Relaxed crystal structures

Ba3Bi2O8 (R-3m), relaxed in HSE06:
{"group": "R-3m", "cell": {"a": 6.262, "c": 21.433}, "sites": [["Ba", "3a", 0, 0, 0], ["Ba", "6c", 0, 0, 0.1978], ["Bi", "6c", 0, 0, 0.4054], ["O", "6c", 0, 0, 0.3137], ["O", "18h", 0.1603, 0.8397, 0.1018]]}

Ba8Ti3Nb4O24 (P3m1), relaxed in HSE06:
{"group": "P3m1", "cell": {"a": 5.762, "c": 18.985}, "sites": [["Ba", "1a", 0, 0, 0], ["Ba", "1a", 0, 0, 0.2269], ["Ba", "1a", 0, 0, 0.5972], ["Ba", "1b", "1/3", "2/3", 0.0984], ["Ba", "1b", "1/3", "2/3", 0.4842], ["Ba", "1b", "1/3", "2/3", 0.7104], ["Ba", "1c", "2/3", "1/3", 0.3529], ["Ba", "1c", "2/3", "1/3", 0.8598], ["Ti", "1a", 0, 0, 0.4156], ["Ti", "1c", "2/3", "1/3", 0.5302], ["Ti", "1c", "2/3", "1/3", 0.6707], ["Nb", "1a", 0, 0, 0.7885], ["Nb", "1b", "1/3", "2/3", 0.2925], ["Nb", "1b", "1/3", "2/3", 0.9159], ["Nb", "1c", "2/3", "1/3", 0.1584], ["O", "3d", 0.1664, 0.8336, 0.355], ["O", "3d", 0.1642, 0.8358, 0.8389], ["O", "3d", 0.4912, 0.5088, 0.9644], ["O", "3d", 0.496, 0.504, 0.2352], ["O", "3d", 0.5196, 0.4804, 0.597], ["O", "3d", 0.8302, 0.1698, 0.1145], ["O", "3d", 0.8335, 0.1665, 0.7203], ["O", "3d", 0.836, 0.164, 0.4731]]}

Ba8Ti3Nb4O24 (P-3m1), relaxed in HSE06:
{"group": "P-3m1", "cell": {"a": 5.717, "c": 18.757}, "sites": [["Ti", "1a", 0, 0, 0], ["Ti", "2d", "1/3", "2/3", 0.1221], ["Nb", "2d", "2/3", "1/3", 0.2487], ["Nb", "2c", 0, 0, 0.3825], ["Ba", "2d", "2/3", "1/3", 0.0599], ["Ba", "2c", 0, 0, 0.1822], ["Ba", "2d", "1/3", "2/3", 0.314], ["Ba", "2d", "2/3", "1/3", 0.4561], ["O", "6i", 0.1663, 0.8337, 0.0608], ["O", "6i", 0.4984, 0.5016, 0.1819], ["O", "6i", 0.8307, 0.1693, 0.3033], ["O", "6i", 0.164, 0.836, 0.4272]]}

Ba2Sn3O8 (C2/m), relaxed in HSE06:
{"group": "C2/m", "cell": {"a": 12.61, "b": 6.479, "c": 5.465, "beta": 110.11}, "sites": [["Ba", "4i", 0.2825, 0, 0.8318], ["Sn", "2a", 0, 0, 0], ["Sn", "4h", 0, 0.2594, 0.5], ["O", "4i", 0.0909, 0, 0.4033], ["O", "4i", 0.3977, 0, 0.5249], ["O", "8j", 0.0929, 0.2165, 0.885]]}

Ba2Sn3O8 (C2/m), relaxed in HSEsol:
{"group": "C2/m", "cell": {"a": 12.475, "b": 6.431, "c": 5.426, "beta": 110.02}, "sites": [["Ba", "4i", 0.282, 0, 0.8323], ["Sn", "2a", 0, 0, 0], ["Sn", "4h", 0, 0.2592, 0.5], ["O", "4i", 0.0912, 0, 0.4034], ["O", "4i", 0.3969, 0, 0.5238], ["O", "8j", 0.0934, 0.2165, 0.8852]]}
